Relaxed crystal structures

Y6Ni16Si7 (Fm-3m), relaxed in r2SCAN:
{"group": "Fm-3m", "cell": {"a": 11.692}, "sites": [["Y", "24e", 0.2885, 0, 0], ["Ni", "32f", 0.1214, 0.1214, 0.1214], ["Ni", "32f", 0.3276, 0.3276, 0.3276], ["Si", "4a", 0, 0, 0], ["Si", "24d", 0, 0.25, 0.25]]}

V6Ni16Si7 (Fm-3m), relaxed in PBEsol:
{"group": "Fm-3m", "cell": {"a": 10.924}, "sites": [["V", "24e", 0.3034, 0, 0], ["Ni", "32f", 0.1171, 0.1171, 0.1171], ["Ni", "32f", 0.3345, 0.3345, 0.3345], ["Si", "4a", 0, 0, 0], ["Si", "24d", 0, 0.25, 0.25]]}

Co6Ni16Si7 (I4/mmm), relaxed in r2SCAN:
{"group": "I4/mmm", "cell": {"a": 7.732, "c": 10.862}, "sites": [["Co", "4e", 0, 0, 0.3635], ["Co", "8h", 0.3079, 0.3079, 0], ["Ni", "16n", 0, 0.2352, 0.1177], ["Ni", "16n", 0, 0.3275, 0.3358], ["Si", "2a", 0, 0, 0], ["Si", "4c", 0, 0.5, 0], ["Si", "8f", 0.25, 0.25, 0.25]]}

Ni16Cu6Si7 (Fm-3m), no spin, relaxed in r2SCAN:
{"group": "Fm-3m", "cell": {"a": 10.92}, "sites": [["Cu", "24e", 0.3034, 0, 0], ["Ni", "32f", 0.1175, 0.1175, 0.1175], ["Ni", "32f", 0.3351, 0.3351, 0.3351], ["Si", "4a", 0, 0, 0], ["Si", "24d", 0, 0.25, 0.25]]}

Mg6Ni23 (Fm-3m), relaxed in r2SCAN:
{"group": "Fm-3m", "cell": {"a": 11.276}, "sites": [["Mg", "24e", 0.29, 0, 0], ["Ni", "32f", 0.1201, 0.1201, 0.1201], ["Ni", "32f", 0.3272, 0.3272, 0.3272], ["Ni", "4a", 0, 0, 0], ["Ni", "24d", 0, 0.25, 0.25]]}

Ca6Ni23 (Fm-3m), relaxed in r2SCAN:
{"group": "Fm-3m", "cell": {"a": 11.715}, "sites": [["Ca", "24e", 0.2861, 0, 0], ["Ni", "32f", 0.1227, 0.1227, 0.1227], ["Ni", "32f", 0.3221, 0.3221, 0.3221], ["Ni", "4a", 0, 0, 0], ["Ni", "24d", 0, 0.25, 0.25]]}

Sc6Co6Ni16Al (Fm-3m), relaxed in r2SCAN:
{"group": "Fm-3m", "cell": {"a": 11.444}, "sites": [["Sc", "24e", 0.2832, 0, 0], ["Ni", "32f", 0.121, 0.121, 0.121], ["Ni", "32f", 0.3275, 0.3275, 0.3275], ["Al", "4a", 0, 0, 0], ["Co", "24d", 0, 0.25, 0.25]]}

Lu6Co6Ni16Al (Fm-3m), relaxed in r2SCAN:
{"group": "Fm-3m", "cell": {"a": 11.622}, "sites": [["Lu", "24e", 0.2843, 0, 0], ["Ni", "32f", 0.1221, 0.1221, 0.1221], ["Ni", "32f", 0.3256, 0.3256, 0.3256], ["Al", "4a", 0, 0, 0], ["Co", "24d", 0, 0.25, 0.25]]}

Y6Co6Ni16Al (Fm-3m), relaxed in r2SCAN:
{"group": "Fm-3m", "cell": {"a": 11.782}, "sites": [["Y", "24e", 0.2816, 0, 0], ["Ni", "32f", 0.1235, 0.1235, 0.1235], ["Ni", "32f", 0.3241, 0.3241, 0.3241], ["Al", "4a", 0, 0, 0], ["Co", "24d", 0, 0.25, 0.25]]}

Y6Co6Ni16Sn (Fm-3m), relaxed in r2SCAN:
{"group": "Fm-3m", "cell": {"a": 11.855}, "sites": [["Y", "24e", 0.2825, 0, 0], ["Ni", "32f", 0.127, 0.127, 0.127], ["Ni", "32f", 0.324, 0.324, 0.324], ["Sn", "4a", 0, 0, 0], ["Co", "24d", 0, 0.25, 0.25]]}

Y6Co6Ni16Zn (Fm-3m), relaxed in r2SCAN:
{"group": "Fm-3m", "cell": {"a": 11.782}, "sites": [["Y", "24e", 0.2813, 0, 0], ["Ni", "32f", 0.1241, 0.1241, 0.1241], ["Ni", "32f", 0.324, 0.324, 0.324], ["Zn", "4a", 0, 0, 0], ["Co", "24d", 0, 0.25, 0.25]]}

Lu6Co6Ni16Al (Fm-3m), relaxed in PBEsol:
{"group": "Fm-3m", "cell": {"a": 11.51}, "sites": [["Lu", "24e", 0.2875, 0, 0], ["Ni", "32f", 0.1226, 0.1226, 0.1226], ["Ni", "32f", 0.3258, 0.3258, 0.3258], ["Al", "4a", 0, 0, 0], ["Co", "24d", 0, 0.25, 0.25]]}

Lu6Co6Ni16Al (R-3m), relaxed in r2SCAN:
{"group": "R-3m", "cell": {"a": 8.22, "c": 20.122}, "sites": [["Lu", "18h", 0.1893, 0.8107, 0.0948], ["Ni", "6c", 0, 0, 0.1227], ["Ni", "18h", 0.8364, 0.1636, 0.0406], ["Ni", "6c", 0, 0, 0.327], ["Co", "18h", 0.5717, 0.4283, 0.1065], ["Ni", "9d", 0.5, 0, 0.5], ["Ni", "9e", 0.5, 0, 0], ["Al", "3a", 0, 0, 0]]}

Lu6Co6Ni16Al (P3m1), relaxed in r2SCAN:
{"group": "P3m1", "cell": {"a": 4.839, "c": 19.924}, "sites": [["Co", "3d", 0.499, 0.501, 0], ["Lu", "1a", 0, 0, 0.0996], ["Ni", "1b", "1/3", "2/3", 0.0988], ["Ni", "1c", "2/3", "1/3", 0.0997], ["Co", "3d", 0.5, 0.5, 0.1998], ["Lu", "1a", 0, 0, 0.2956], ["Ni", "1b", "1/3", "2/3", 0.2989], ["Ni", "1c", "2/3", "1/3", 0.2991], ["Ni", "3d", 0.4994, 0.5006, 0.3975], ["Lu", "1a", 0, 0, 0.4651], ["Ni", "1c", "2/3", "1/3", 0.4992], ["Lu", "1b", "1/3", "2/3", 0.5324], ["Ni", "3d", 0.8344, 0.1656, 0.6006], ["Lu", "1b", "1/3", "2/3", 0.6997], ["Ni", "1a", 0, 0, 0.6991], ["Ni", "1c", "2/3", "1/3", 0.6985], ["Ni", "3d", 0.8343, 0.1657, 0.7966], ["Lu", "1b", "1/3", "2/3", 0.8691], ["Al", "1c", "2/3", "1/3", 0.8984]]}
